Relaxed structures from a DFT study of the aqueous oxidation of the Si-Ge bond of Si(OSiH3)3-GeH3 (a cluster model of SiGe under its native oxide) by peracetic acid; 3 further explicit waters, multistep oxidation

They can include metastable forms and fragments. Learned potentials proposed many of the starting structures.

The reactants' complex (2 C, 1 Ge, 22 H, 9 O and 4 Si atoms, singlet), relaxed in B3LYP-D4 in a continuum of water:
38
pbc="F F F"
Si 1.333 2.208 1.794
O 0.56 0.884 1.154
Si 0.783 -0.74 0.983
O -0.637 -1.332 0.443
Si -2.062 -2.016 0.929
O 1.1 -1.366 2.457
Si 0.874 -1.303 4.09
Ge 2.604 -1.219 -0.466
O -2.17 0.78 -2.388
O -2.054 -0.642 -2.341
C -0.798 -1.084 -2.571
C -0.768 -2.578 -2.655
O 0.159 -0.35 -2.708
O 1.006 2.266 -2.178
O -0.705 3.966 -0.895
O -1.977 1.736 0.027
H 0.3 3.206 2.139
H 2.274 2.761 0.793
H 2.077 1.794 3.008
H -2.007 -2.277 2.388
H -2.25 -3.288 0.198
H -3.175 -1.09 0.629
H 2.191 -1.133 4.745
H 0.251 -2.57 4.534
H -0.007 -0.161 4.432
H 2.913 -0.015 -1.373
H 3.851 -1.503 0.397
H 2.326 -2.455 -1.339
H -2.099 1.061 -1.411
H 0.044 -2.947 -2.013
H -0.534 -2.85 -3.696
H -1.724 -3.028 -2.365
H -1.179 4.474 -1.57
H 0.602 1.386 -2.334
H -0.066 3.399 -1.397
H 1.806 2.079 -1.663
H -1.631 2.623 -0.248
H -1.213 1.324 0.471

The products' complex (2 C, 1 Ge, 22 H, 9 O and 4 Si atoms, singlet), relaxed in B3LYP-D4 in a continuum of water:
38
pbc="F F F"
Si -2.196 -1.952 0.81
O -1.003 -1.065 0.096
Si 0.531 -1.031 -0.413
O 0.872 -2.382 -1.244
Si 0.693 -3.317 -2.587
O 1.522 -0.995 0.883
Si 3.073 -1.448 1.267
Ge -0.076 1.117 -2.688
O 0.794 0.297 -1.295
O -1.167 2.547 0.407
C -2.167 1.863 0.924
C -3.388 1.829 0.053
O -2.101 1.292 2.013
O 0.26 0.357 3.134
O 2.789 1.872 -0.169
O 1.024 2.658 1.786
H -2.16 -3.335 0.275
H -3.494 -1.324 0.487
H -1.99 -1.986 2.276
H 1.432 -2.709 -3.719
H -0.744 -3.427 -2.934
H 1.245 -4.657 -2.286
H 3.537 -0.554 2.349
H 3.941 -1.322 0.074
H 3.065 -2.853 1.736
H 0.327 2.586 -2.55
H 0.476 0.452 -3.956
H -1.571 0.859 -2.48
H 0.623 -0.227 2.444
H -3.616 2.835 -0.326
H -4.244 1.418 0.602
H -3.172 1.189 -0.818
H -0.612 0.639 2.777
H 2.131 1.336 -0.666
H 3.034 2.592 -0.769
H 1.72 2.411 1.129
H -0.328 2.56 0.996
H 0.939 1.877 2.38

An intermediate (2 C, 1 Ge, 22 H, 9 O and 4 Si atoms, singlet), relaxed in B3LYP-D4 in a continuum of water:
38
pbc="F F F"
Si -2.303 0.787 -0.844
O -0.69 0.613 -0.505
Si 0.199 -0.795 -0.125
O 0.259 -1.303 -1.809
Si -0.278 -2.685 -2.518
O -0.871 -1.982 0.328
Si -1.542 -2.753 1.61
Ge 2.602 -1.137 -0.063
O 0.56 -0.183 1.531
O -0.626 0.28 2.278
C -0.588 1.583 2.561
C -1.846 2.02 3.255
O 0.338 2.325 2.277
O 2.451 2.593 0.536
O 1.511 0.659 -3.285
O 0.961 2.398 -1.504
H -3.116 0.484 0.355
H -2.5 2.2 -1.243
H -2.713 -0.108 -1.951
H 0.268 -3.892 -1.846
H 0.2 -2.671 -3.924
H -1.759 -2.778 -2.525
H -1.892 -4.128 1.177
H -2.776 -2.056 2.043
H -0.596 -2.832 2.75
H 3.303 -0.314 -1.17
H 3.376 -0.843 1.245
H 2.876 -2.624 -0.407
H 1.076 -0.107 -2.829
H -1.583 2.7 4.078
H -2.429 1.169 3.626
H -2.451 2.58 2.524
H 3.139 1.912 0.601
H 1.776 2.358 1.216
H 2.448 0.416 -3.344
H 1.311 1.789 -2.262
H 0.238 1.835 -1.086
H 1.669 2.49 -0.75

A reactant or product on its own (1 Ge, 12 H, 4 O and 4 Si atoms, singlet), relaxed in B3LYP-D4 in a continuum of water:
21
pbc="F F F"
Si -1.644 -1.771 1.132
O -0.926 -0.695 0.113
Si 0.057 0.595 -0.028
O 1.183 0.233 -1.147
Si 1.737 -1.008 -2.083
O -0.808 1.869 -0.535
Si -2.189 2.332 -1.308
O 0.751 0.973 1.376
Ge 2.135 0.229 2.309
H -1.017 -1.69 2.473
H -1.468 -3.132 0.576
H -3.088 -1.455 1.235
H 3.047 -0.6 -2.638
H 0.783 -1.273 -3.186
H 1.893 -2.231 -1.26
H -3.329 1.505 -0.845
H -2.432 3.756 -0.984
H -2.021 2.171 -2.772
H 1.745 0.419 3.778
H 3.387 1.02 1.908
H 2.205 -1.246 1.886
